Relaxed structures from a DFT study of these cases:
- a top Hf atom (originally bonded to 4 O and 3 Cl) carrying 2 hfac (the surface has 2 Cl fewer) on chlorinated monoclinic HfO2(-111), with 9.2 Cl per nm²
- a top Hf atom (originally bonded to 4 O and 3 Cl) carrying 3 hfac (the surface has 3 Cl fewer) on chlorinated monoclinic HfO2(-111), with 9.2 Cl per nm²
- the reaction Hf(hfac)2* + Cl* + Hhfac(g) → Hf(hfac)3* + HCl(g) at a top Hf atom (originally bonded to 4 O and 3 Cl) on chlorinated monoclinic HfO2(-111), with 9.2 Cl per nm²
- the reaction Hf(hfac)3* + Cl* → Hf vacancy + HfCl(hfac)3(g) at a top Hf atom (originally bonded to 4 O and 3 Cl) on chlorinated monoclinic HfO2(-111), with 9.2 Cl per nm²
- the reaction Hf* + 4 Cl* → Hf vacancy + HfCl4(g) at a top Hf atom (originally bonded to 4 O and 3 Cl) on chlorinated monoclinic HfO2(-111), with 9.2 Cl per nm²
- the reaction Hf* + 4 Cl* + 3 Hhfac(g) → Hf vacancy + HfCl(hfac)3(g) + 3 HCl(g) at a top Hf atom (originally bonded to 4 O and 3 Cl) on chlorinated monoclinic HfO2(-111), with 9.2 Cl per nm²

They can include metastable forms and reference structures, such as a clean host or a free molecule. Learned potentials proposed many of the starting structures, and made any amorphous part.

A slab (C15Cl21F18H3Hf36O66), relaxed in r2SCAN+rVV10 with the first 42 atoms held:
159
Lattice="11.8704 0 0 -4.9449 11.0328 0 0 0 30" pbc="T T F"
Cl 4.511 2.11 6
Cl -1.092 5.788 6.001
Cl 5.171 9.465 6
Cl -0.351 2.509 6.469
Cl 5.913 6.187 6.468
Cl 0.31 9.863 6.469
Cl 7.944 3.608 6.684
Cl 2.34 7.286 6.684
Cl -3.265 10.963 6.684
Cl 7.888 0.628 6.99
Cl 2.283 4.305 6.99
Cl -3.322 7.982 6.99
O 10.39 0.469 8.192
Hf 9.594 2.335 8.177
O 4.785 4.146 8.191
Hf 3.989 6.012 8.177
O -0.821 7.824 8.192
Hf -1.616 9.69 8.177
Hf 3.752 2.41 8.281
Hf -1.853 6.087 8.281
Hf 4.413 9.765 8.281
O 4.139 0.48 8.472
O -1.466 4.158 8.473
O 4.799 7.835 8.473
Hf 6.124 0.074 8.667
Hf 0.519 3.752 8.666
Hf 6.784 7.429 8.666
O 1.78 2.051 8.759
O 8.045 5.729 8.76
O 2.44 9.406 8.759
Hf 0.452 0.42 8.874
Hf 6.717 4.098 8.874
Hf 1.112 7.775 8.874
O 5.896 2.092 9.122
O 0.29 5.77 9.121
O 6.556 9.447 9.121
O -0.585 2.196 9.509
O 5.681 5.873 9.509
O 0.076 9.551 9.509
O 8.383 2.891 9.671
O 2.777 6.569 9.671
O -2.828 10.246 9.671
O -1.809 6.583 10.333
O 3.737 2.904 10.407
O 4.434 10.244 10.369
O 6.598 0.176 10.71
O 7.289 7.561 10.725
O 0.998 3.867 10.759
O 0.222 0.309 10.979
O 6.499 3.937 10.994
O 0.889 7.651 10.974
Hf 6.139 9.357 11.25
Hf 5.407 2.032 11.255
Hf -0.114 5.713 11.252
O -1.415 4.088 11.542
O 4.212 0.423 11.558
O 4.933 7.739 11.585
Hf -0.304 2.312 11.653
Hf 8.516 3.479 11.713
Hf 5.986 5.917 11.681
Hf 2.926 7.186 11.72
Hf 0.4 9.649 11.663
Hf -2.69 10.862 11.677
O 4.029 5.37 11.77
Hf -2.787 7.468 11.837
O -1.549 9.09 11.807
Hf 8.365 0.003 11.897
O 9.635 1.684 11.917
Hf 2.779 3.811 11.98
O 8.132 5.521 12.216
O 1.731 1.848 12.321
O 2.414 9.187 12.265
O 7.161 1.801 12.484
O 1.646 5.642 12.507
O -3.97 9.352 12.49
O -1.058 6.643 12.768
O 5.162 10.223 12.828
O 4.543 2.937 12.923
O -0.23 2.743 13.743
O 5.994 5.507 13.652
O 0.531 10.088 13.719
O 8.392 3.5 13.847
O 3.287 7.393 13.789
O -2.369 10.999 13.821
O -3.245 7.361 13.873
O 3.09 10.887 14.05
O 2.442 3.759 14.09
Hf 1.498 1.72 14.434
Hf 7.831 5.499 14.372
O 0.805 7.463 14.435
Hf 7.512 1.779 14.5
O 0.202 0.074 14.61
Hf 2.148 8.918 14.636
Hf -3.499 9.325 14.624
O -1.998 5.147 14.699
Hf 2.345 5.885 14.742
Hf -1.112 6.988 14.728
Hf 5.175 10.722 14.742
Hf 4.377 3.294 14.928
O -1.529 8.921 14.878
O 5.639 1.469 15.043
Cl 6.093 8.355 15.094
Hf -0.71 10.909 15.127
O 9.478 1.563 15.222
Hf -1.442 3.359 15.313
O 3.254 1.76 15.493
O 3.754 4.977 15.903
Cl 6.686 3.865 16.094
Cl 0.293 5.257 16.161
O 2.586 7.218 16.251
Cl 0.418 2.209 16.645
Cl 8.582 6.913 16.565
Cl 3.836 9.859 16.568
Cl 0.723 9.747 16.752
Cl -2.76 10.414 16.825
Cl 9.555 3.666 17.539
Hf 3.33 6.196 17.868
O 5.155 7.267 17.946
O 2.558 4.2 18.204
F 6.613 9.436 18.158
O 4.984 4.681 18.327
O 1.266 6.447 18.613
F 2.947 1.7 18.712
C 6.118 7.196 18.772
O 2.947 8.259 18.792
F 6.544 2.537 18.856
F -1.254 7.229 18.904
C 1.79 3.738 19.089
C 5.969 4.835 19.081
C 6.713 8.554 19.155
F 2.895 10.917 19.198
C 0.524 5.741 19.344
C 6.58 6.055 19.397
C 2.097 2.299 19.542
F 7.988 8.477 19.536
F 0.988 1.551 19.639
C 6.475 3.541 19.74
C 0.742 4.415 19.702
C -0.707 6.489 19.872
F 0.974 10.183 19.889
O 3.562 5.945 20.023
C 2.772 8.665 19.959
H 7.428 6.096 20.063
C 2.302 10.127 20.093
F 6 9.042 20.194
F 7.676 3.687 20.307
H 0.078 3.905 20.382
F -1.644 5.665 20.355
F 5.603 3.181 20.694
F 2.663 2.345 20.758
F -0.336 7.317 20.865
C 3.338 6.616 21.071
C 2.925 7.93 21.141
F 2.548 10.625 21.312
H 2.765 8.4 22.097
F 2.934 4.689 22.372
F 4.927 5.541 22.431
C 3.619 5.837 22.36
F 3.293 6.528 23.459

A slab (C15Cl21F18H3Hf36O66), relaxed in r2SCAN+rVV10 with the first 42 atoms held:
159
Lattice="11.8704 0 0 -4.9449 11.0328 0 0 0 30" pbc="T T F"
Cl 4.511 2.11 6
Cl -1.092 5.788 6.001
Cl 5.171 9.465 6
Cl -0.351 2.509 6.469
Cl 5.913 6.187 6.468
Cl 0.31 9.863 6.469
Cl 7.944 3.608 6.684
Cl 2.34 7.286 6.684
Cl -3.265 10.963 6.684
Cl 7.888 0.628 6.99
Cl 2.283 4.305 6.99
Cl -3.322 7.982 6.99
O 10.39 0.469 8.192
Hf 9.594 2.335 8.177
O 4.785 4.146 8.191
Hf 3.989 6.012 8.177
O -0.821 7.824 8.192
Hf -1.616 9.69 8.177
Hf 3.752 2.41 8.281
Hf -1.853 6.087 8.281
Hf 4.413 9.765 8.281
O 4.139 0.48 8.472
O -1.466 4.158 8.473
O 4.799 7.835 8.473
Hf 6.124 0.074 8.667
Hf 0.519 3.752 8.666
Hf 6.784 7.429 8.666
O 1.78 2.051 8.759
O 8.045 5.729 8.76
O 2.44 9.406 8.759
Hf 0.452 0.42 8.874
Hf 6.717 4.098 8.874
Hf 1.112 7.775 8.874
O 5.896 2.092 9.122
O 0.29 5.77 9.121
O 6.556 9.447 9.121
O -0.585 2.196 9.509
O 5.681 5.873 9.509
O 0.076 9.551 9.509
O 8.383 2.891 9.671
O 2.777 6.569 9.671
O -2.828 10.246 9.671
O -1.809 6.583 10.333
O 3.737 2.904 10.407
O 4.434 10.244 10.37
O 6.598 0.176 10.71
O 7.289 7.56 10.725
O 0.998 3.867 10.759
O 0.222 0.31 10.98
O 6.499 3.937 10.994
O 0.889 7.651 10.974
Hf 6.139 9.357 11.25
Hf 5.407 2.032 11.255
Hf -0.114 5.713 11.252
O -1.415 4.088 11.542
O 4.212 0.423 11.558
O 4.933 7.739 11.586
Hf -0.304 2.313 11.653
Hf 8.516 3.479 11.713
Hf 5.985 5.916 11.681
Hf 2.925 7.186 11.72
Hf 0.4 9.649 11.663
Hf -2.69 10.862 11.677
O 4.029 5.37 11.77
Hf -2.786 7.468 11.837
O -1.549 9.09 11.807
Hf 8.365 0.003 11.897
O 9.635 1.684 11.916
Hf 2.779 3.811 11.979
O 8.131 5.521 12.216
O 1.731 1.848 12.322
O 2.414 9.187 12.266
O 7.162 1.801 12.485
O 1.646 5.642 12.507
O -3.969 9.352 12.49
O -1.058 6.642 12.768
O 5.163 10.225 12.828
O 4.543 2.937 12.922
O -0.23 2.742 13.744
O 5.992 5.502 13.652
O 0.531 10.089 13.719
O 8.395 3.499 13.847
O 3.287 7.392 13.788
O -2.37 10.999 13.821
O -3.245 7.361 13.872
O 2.444 3.76 14.09
O 3.09 10.887 14.05
Hf 1.498 1.72 14.435
Hf 7.831 5.499 14.37
O 0.806 7.464 14.434
Hf 7.513 1.779 14.5
O 0.202 0.072 14.613
Hf 2.148 8.918 14.635
Hf -3.499 9.323 14.625
O -1.999 5.148 14.702
Hf 2.345 5.885 14.742
Hf -1.112 6.988 14.728
Hf 5.175 10.722 14.743
Hf 4.378 3.294 14.926
O -1.528 8.922 14.877
O 5.639 1.47 15.042
Cl 6.091 8.352 15.088
Hf -0.71 10.909 15.127
O 9.478 1.562 15.224
Hf -1.443 3.359 15.314
O 3.254 1.76 15.491
O 3.754 4.976 15.906
Cl 6.689 3.865 16.094
Cl 0.293 5.257 16.16
O 2.587 7.215 16.251
Cl 0.418 2.209 16.645
Cl 8.58 6.919 16.564
Cl 3.838 9.856 16.568
Cl 0.725 9.747 16.751
Cl -2.756 10.416 16.825
Cl 9.557 3.668 17.54
Hf 3.333 6.187 17.864
O 5.157 7.261 17.943
O 2.567 4.188 18.205
F 6.617 9.43 18.15
O 4.991 4.675 18.324
O 1.272 6.432 18.614
F 2.971 1.692 18.72
C 6.121 7.192 18.768
O 2.948 8.251 18.791
F 6.561 2.536 18.855
F -1.261 7.191 18.902
C 1.803 3.725 19.092
C 5.974 4.831 19.079
C 6.716 8.55 19.149
F 2.894 10.908 19.2
C 0.533 5.725 19.349
C 6.584 6.051 19.395
C 2.109 2.286 19.543
F 7.991 8.474 19.532
F 1.002 1.534 19.624
C 6.48 3.537 19.74
C 0.756 4.401 19.708
C -0.698 6.472 19.877
F 0.975 10.171 19.892
O 3.57 5.936 20.019
C 2.776 8.655 19.958
H 7.432 6.094 20.06
C 2.302 10.116 20.095
F 6.001 9.039 20.186
F 7.674 3.687 20.319
H 0.095 3.89 20.39
F -1.623 5.648 20.382
F 5.599 3.173 20.685
F 2.661 2.327 20.765
F -0.325 7.32 20.852
C 3.349 6.607 21.068
C 2.934 7.92 21.14
F 2.549 10.614 21.314
H 2.775 8.389 22.097
F 2.967 4.673 22.367
F 4.95 5.547 22.424
C 3.639 5.829 22.356
F 3.307 6.515 23.456

A slab (C15Cl21F18H3Hf36O66), relaxed in r2SCAN+rVV10 with the first 42 atoms held:
159
Lattice="11.8704 0 0 -4.9449 11.0328 0 0 0 30" pbc="T T F"
Cl 4.511 2.11 6
Cl -1.092 5.788 6.001
Cl 5.171 9.465 6
Cl -0.351 2.509 6.469
Cl 5.913 6.187 6.468
Cl 0.31 9.863 6.469
Cl 7.944 3.608 6.684
Cl 2.34 7.286 6.684
Cl -3.265 10.963 6.684
Cl 7.888 0.628 6.99
Cl 2.283 4.305 6.99
Cl -3.322 7.982 6.99
O 10.39 0.469 8.192
Hf 9.594 2.335 8.177
O 4.785 4.146 8.191
Hf 3.989 6.012 8.177
O -0.821 7.824 8.192
Hf -1.616 9.69 8.177
Hf 3.752 2.41 8.281
Hf -1.853 6.087 8.281
Hf 4.413 9.765 8.281
O 4.139 0.48 8.472
O -1.466 4.158 8.473
O 4.799 7.835 8.473
Hf 6.124 0.074 8.667
Hf 0.519 3.752 8.666
Hf 6.784 7.429 8.666
O 1.78 2.051 8.759
O 8.045 5.729 8.76
O 2.44 9.406 8.759
Hf 0.452 0.42 8.874
Hf 6.717 4.098 8.874
Hf 1.112 7.775 8.874
O 5.896 2.092 9.122
O 0.29 5.77 9.121
O 6.556 9.447 9.121
O -0.585 2.196 9.509
O 5.681 5.873 9.509
O 0.076 9.551 9.509
O 8.383 2.891 9.671
O 2.777 6.569 9.671
O -2.828 10.246 9.671
O 3.752 2.931 10.4
O -1.812 6.606 10.364
O 4.413 10.269 10.37
O 6.598 0.202 10.736
O 1.024 3.865 10.746
O 7.283 7.555 10.729
O 0.222 0.289 10.984
O 6.484 3.939 10.991
O 0.878 7.657 10.979
Hf -0.098 5.697 11.249
Hf 6.1 9.342 11.228
Hf 5.424 2.046 11.251
O 4.182 0.405 11.484
O -1.389 4.073 11.455
O 4.861 7.755 11.457
Hf -0.287 2.306 11.635
Hf 0.347 9.66 11.639
Hf 8.536 3.489 11.68
Hf 5.994 5.962 11.676
Hf 2.91 7.186 11.749
Hf -2.697 10.836 11.678
Hf 8.359 0.058 11.914
O 9.675 1.655 11.876
O 4.046 5.381 11.898
Hf -2.836 7.376 11.911
O -1.562 9.037 11.887
Hf 2.776 3.814 11.995
O 8.12 5.464 12.194
O 1.752 1.824 12.31
O 2.327 9.219 12.319
O 7.226 1.904 12.522
O 1.649 5.648 12.492
O -4.003 9.288 12.483
O -1.104 6.498 12.827
O 5.102 10.11 12.841
O 4.508 2.848 12.879
O 6.127 6.222 13.595
O -0.144 2.889 13.676
O 8.858 3.552 13.806
O 0.446 10.234 13.763
O -2.368 10.951 13.81
O 3.286 7.498 13.857
O -3.247 7.337 14.033
O 3.07 10.992 14.036
O 2.451 3.738 14.108
O 0.19 0.124 14.446
Hf 1.544 1.743 14.406
Hf 7.659 5.376 14.486
O 0.822 7.503 14.451
Hf 2.072 9.05 14.507
Hf -3.566 9.338 14.532
Hf 7.766 1.977 14.565
O 6.51 3.624 14.623
Hf -1.11 6.979 14.726
Hf 5.18 10.665 14.717
Hf 2.525 5.906 14.842
Hf 4.509 3.29 14.851
O 9.744 1.534 14.953
O -1.632 8.882 15.001
Hf -1.387 3.464 15.172
O -2.162 5.337 15.213
Hf -0.831 10.756 15.248
O 3.365 1.67 15.39
O 4.128 5.027 15.538
Cl 6.263 8.609 15.677
Cl 0.373 5.195 16.069
Cl 5.96 1.377 16.259
O 2.597 6.949 16.542
Cl 3.611 9.859 16.493
Cl 0.34 2.212 16.633
Cl 7.125 5.902 16.762
Cl 0.564 9.388 16.757
Cl -2.893 10.452 16.856
Cl 8.72 3.05 16.958
F -1.832 7.192 17.532
Hf 2.838 6.752 18.462
F 5.94 3.168 18.734
O 4.444 5.341 18.711
O 0.688 6.945 18.674
O 4.627 7.93 18.676
F 6.368 9.916 18.732
O 2.069 4.73 18.767
C -1.621 6.925 18.856
C -0.277 6.21 19
O 2.336 8.77 19.086
F 7.449 0.405 19.159
F 2.132 2.134 19.215
C 1.03 4.244 19.28
F -2.647 6.202 19.293
C -0.203 4.885 19.406
C 5.49 5.395 19.408
C 5.644 7.761 19.404
F -1.608 8.092 19.492
C 6.091 4.024 19.745
F 0.459 10.911 19.651
F 0.053 2.134 19.838
H -1.076 4.352 19.751
C 6.373 9.062 19.755
C 1.199 2.828 19.857
C 6.099 6.548 19.896
F 7.391 4.098 20.052
F 7.638 8.856 20.133
C 1.735 10.819 20.058
C 2.132 9.337 20.184
H 6.996 6.491 20.489
O 2.838 6.61 20.658
F 5.444 3.521 20.812
F 5.725 9.65 20.783
F 1.581 2.954 21.141
F 6.788 0.439 21.221
C 2.21 8.757 21.451
C 2.567 7.421 21.586
H 2.016 9.354 22.327
C 2.676 6.801 22.984
F 1.862 5.742 23.077
F 3.93 6.381 23.198
F 2.354 7.66 23.958

A slab (C15Cl21F18H3Hf36O66), relaxed in r2SCAN+rVV10 with the first 42 atoms held:
159
Lattice="11.8704 0 0 -4.9449 11.0328 0 0 0 30" pbc="T T F"
Cl 4.511 2.11 6
Cl -1.092 5.788 6.001
Cl 5.171 9.465 6
Cl -0.351 2.509 6.469
Cl 5.913 6.187 6.468
Cl 0.31 9.863 6.469
Cl 7.944 3.608 6.684
Cl 2.34 7.286 6.684
Cl -3.265 10.963 6.684
Cl 7.888 0.628 6.99
Cl 2.283 4.305 6.99
Cl -3.322 7.982 6.99
O 10.39 0.469 8.192
Hf 9.594 2.335 8.177
O 4.785 4.146 8.191
Hf 3.989 6.012 8.177
O -0.821 7.824 8.192
Hf -1.616 9.69 8.177
Hf 3.752 2.41 8.281
Hf -1.853 6.087 8.281
Hf 4.413 9.765 8.281
O 4.139 0.48 8.472
O -1.466 4.158 8.473
O 4.799 7.835 8.473
Hf 6.124 0.074 8.667
Hf 0.519 3.752 8.666
Hf 6.784 7.429 8.666
O 1.78 2.051 8.759
O 8.045 5.729 8.76
O 2.44 9.406 8.759
Hf 0.452 0.42 8.874
Hf 6.717 4.098 8.874
Hf 1.112 7.775 8.874
O 5.896 2.092 9.122
O 0.29 5.77 9.121
O 6.556 9.447 9.121
O -0.585 2.196 9.509
O 5.681 5.873 9.509
O 0.076 9.551 9.509
O 8.383 2.891 9.671
O 2.777 6.569 9.671
O -2.828 10.246 9.671
O 3.75 2.933 10.401
O -1.813 6.606 10.366
O 4.413 10.266 10.371
O 6.598 0.199 10.736
O 1.022 3.863 10.744
O 7.284 7.554 10.73
O 0.222 0.287 10.985
O 6.486 3.941 10.992
O 0.878 7.658 10.978
Hf 6.1 9.339 11.227
Hf 5.422 2.048 11.251
Hf -0.098 5.697 11.251
O 4.181 0.406 11.483
O -1.391 4.075 11.457
O 4.861 7.753 11.465
Hf -0.286 2.307 11.631
Hf 0.346 9.66 11.632
Hf 8.535 3.487 11.68
Hf 5.996 5.962 11.678
Hf -2.698 10.836 11.676
Hf 2.91 7.174 11.755
Hf 8.36 0.061 11.912
O 9.674 1.654 11.869
O 4.049 5.379 11.894
Hf -2.831 7.375 11.916
O -1.562 9.04 11.881
Hf 2.773 3.818 12
O 8.124 5.464 12.2
O 1.753 1.826 12.309
O 2.33 9.212 12.321
O 7.224 1.902 12.521
O 1.646 5.646 12.483
O -4.003 9.282 12.484
O -1.091 6.511 12.834
O 5.102 10.107 12.843
O 4.507 2.852 12.878
O 6.129 6.221 13.598
O -0.144 2.89 13.668
O 8.855 3.543 13.802
O 0.449 10.234 13.755
O -2.373 10.948 13.807
O 3.28 7.486 13.878
O -3.245 7.334 14.04
O 3.069 10.992 14.035
O 2.453 3.748 14.117
O 0.193 0.113 14.443
Hf 1.537 1.744 14.403
Hf 7.665 5.37 14.481
O 0.835 7.497 14.503
Hf 2.08 9.055 14.485
Hf -3.563 9.331 14.53
Hf 7.765 1.977 14.57
O 6.508 3.626 14.623
Hf -1.103 6.971 14.743
Hf 5.184 10.662 14.718
Hf 4.507 3.292 14.85
O 9.748 1.528 14.937
Hf 2.528 5.907 14.906
O -1.62 8.886 14.98
Hf -1.38 3.456 15.169
O -2.157 5.322 15.193
Hf -0.833 10.759 15.23
O 3.362 1.664 15.367
O 4.143 5.023 15.558
Cl 6.266 8.614 15.697
Cl 0.369 5.173 16.099
Cl 5.942 1.392 16.272
Cl 3.596 9.858 16.492
Cl 0.319 2.186 16.618
O 2.627 6.912 16.626
Cl 7.182 5.925 16.77
Cl 0.581 9.403 16.752
Cl 8.691 3.027 16.929
Cl -2.877 10.433 16.864
F -1.757 7.286 17.304
F 3.071 2.26 18.112
F -1.72 5.567 18.642
Hf 2.856 6.835 18.554
C -1.621 6.884 18.618
F 6.231 10.24 18.634
O 0.697 6.678 18.662
O 2.332 4.709 18.772
O 4.629 5.592 18.789
O 4.505 8.173 18.805
F 6.113 3.461 18.964
C -0.251 7.373 19.099
F -2.634 7.422 19.285
O 2.159 8.746 19.325
F 1.375 1.907 19.431
C 2.607 2.429 19.354
C 5.691 5.748 19.442
F 6.11 0.453 19.461
C 5.586 8.116 19.454
C 2.589 3.923 19.719
C 6.199 9.492 19.743
C 6.431 4.448 19.797
F 7.756 4.6 19.812
C -0.145 8.546 19.834
C 6.206 6.959 19.897
C 1.102 9.168 19.857
F 3.396 1.728 20.181
H -1.018 9.043 20.228
F 7.446 9.403 20.225
H 7.129 6.995 20.45
C 1.223 10.579 20.451
O 2.834 6.588 20.742
F 5.45 10.131 20.651
F 6.052 4.074 21.041
C 2.851 4.243 21.051
F 2.381 10.732 21.087
F 0.229 10.841 21.311
C 2.924 5.564 21.469
H 3.015 3.449 21.762
C 3.173 5.879 22.949
F 4.336 6.533 23.082
F 2.199 6.667 23.42
F 3.226 4.78 23.711

A slab (C15Cl21F18H3Hf36O66), relaxed in r2SCAN+rVV10 with the first 42 atoms held:
159
Lattice="11.8704 0 0 -4.9449 11.0328 0 0 0 30" pbc="T T F"
Cl 4.511 2.11 6
Cl -1.092 5.788 6.001
Cl 5.171 9.465 6
Cl -0.351 2.509 6.469
Cl 5.913 6.187 6.468
Cl 0.31 9.863 6.469
Cl 7.944 3.608 6.684
Cl 2.34 7.286 6.684
Cl -3.265 10.963 6.684
Cl 7.888 0.628 6.99
Cl 2.283 4.305 6.99
Cl -3.322 7.982 6.99
O 10.39 0.469 8.192
Hf 9.594 2.335 8.177
O 4.785 4.146 8.191
Hf 3.989 6.012 8.177
O -0.821 7.824 8.192
Hf -1.616 9.69 8.177
Hf 3.752 2.41 8.281
Hf -1.853 6.087 8.281
Hf 4.413 9.765 8.281
O 4.139 0.48 8.472
O -1.466 4.158 8.473
O 4.799 7.835 8.473
Hf 6.124 0.074 8.667
Hf 0.519 3.752 8.666
Hf 6.784 7.429 8.666
O 1.78 2.051 8.759
O 8.045 5.729 8.76
O 2.44 9.406 8.759
Hf 0.452 0.42 8.874
Hf 6.717 4.098 8.874
Hf 1.112 7.775 8.874
O 5.896 2.092 9.122
O 0.29 5.77 9.121
O 6.556 9.447 9.121
O -0.585 2.196 9.509
O 5.681 5.873 9.509
O 0.076 9.551 9.509
O 8.383 2.891 9.671
O 2.777 6.569 9.671
O -2.828 10.246 9.671
O 3.765 2.923 10.36
O -1.878 6.595 10.422
O 4.45 10.282 10.391
O 6.624 0.19 10.729
O 0.996 3.858 10.728
O 7.287 7.543 10.768
O 0.237 0.273 10.995
O 6.497 3.988 10.964
O 0.882 7.649 11.001
Hf 5.467 2.006 11.231
Hf -0.201 5.709 11.286
Hf 6.111 9.374 11.283
O 4.85 7.763 11.417
O 4.211 0.408 11.485
O -1.419 4.081 11.506
Hf -0.269 2.29 11.609
Hf 5.971 5.978 11.564
Hf 8.509 3.469 11.706
Hf 2.91 7.196 11.718
Hf 0.402 9.655 11.656
Hf -2.67 10.816 11.69
O 4.054 5.374 11.839
O -1.544 9.039 11.828
Hf 8.388 0.097 11.949
O 9.676 1.691 11.852
Hf 2.785 3.771 11.913
Hf -2.776 7.427 12.049
O 1.782 1.822 12.283
O 2.465 9.212 12.269
O 7.22 1.968 12.449
O 7.947 5.502 12.399
O 1.573 5.573 12.468
O -3.948 9.264 12.577
O 4.516 2.879 12.8
O -1.117 6.527 12.935
O 5.171 10.181 12.898
O -0.148 2.76 13.618
O 0.507 10.062 13.65
O 8.851 3.542 13.838
O 3.027 7.244 13.763
O -2.297 10.989 13.799
O 8.031 0.086 14.027
O 2.529 3.739 14.035
Cl 5.778 6.706 13.997
O -3.214 7.318 14.246
Hf 1.536 1.684 14.412
Hf 7.854 5.34 14.514
Hf 1.9 5.712 14.531
Hf 2.242 9.033 14.478
O 0.256 0.115 14.577
Hf 7.621 1.993 14.714
O 6.465 3.87 14.676
Hf -3.41 9.385 14.677
Hf 4.541 3.156 14.751
O 5.665 1.431 14.88
Hf 5.105 10.666 14.853
O 0.086 5.079 15.022
O 0.911 7.477 15.023
O -1.449 8.928 14.951
Hf -1.277 3.484 15.097
Hf -1.088 6.913 15.105
Hf -0.638 10.894 15.153
O 9.702 1.588 15.264
O 3.303 1.728 15.442
O -2.325 5.19 15.544
O 3.852 9.286 15.539
Cl 6.559 8.909 16.17
Cl 3.715 5.134 16.253
Cl 0.492 2.56 16.641
Cl 1.092 10.025 16.709
Cl -2.567 10.534 16.901
Cl 7.625 2.422 17.096
Cl 7.016 5.928 17.056
Cl -1.309 7.158 17.512
F 1.757 6.917 17.842
F 4.917 10.969 17.823
F 4.409 2.325 18.137
H 3.219 9.054 18.429
C 4.022 8.398 18.736
F 10.189 2.855 18.907
C 5.305 8.884 18.936
C 5.516 10.41 18.9
F 6.794 10.742 18.892
C 2.325 6.577 19.005
C 3.78 7.067 19.043
F 2.239 5.258 19.157
O 6.317 8.196 19.25
O 5.979 4.116 19.265
C 4.682 2.145 19.431
O 4.638 6.217 19.412
Hf 6.799 6.128 19.481
F 5.527 1.115 19.55
O 8.472 4.783 19.602
C 5.309 3.413 20.046
F 1.619 7.157 19.993
F 4.94 10.948 19.987
F 3.544 1.825 20.057
C -1.475 3.5 20.053
C 9.633 4.832 20.089
F -0.158 3.672 20.213
O 8.337 7.294 20.333
F -1.695 9.358 20.363
C -1.634 5.937 20.678
C -2.343 7.123 20.726
H -0.617 5.888 21.029
F 9.952 2.724 21.058
C -1.698 8.397 21.285
C 5.115 3.65 21.418
O 6.383 5.658 21.462
F -0.438 8.185 21.684
H 4.532 2.957 22.004
C 5.689 4.744 22.025
F -2.399 8.83 22.344
C 5.531 4.962 23.531
F 4.924 6.132 23.762
F 4.811 3.996 24.11
F 6.735 4.994 24.115
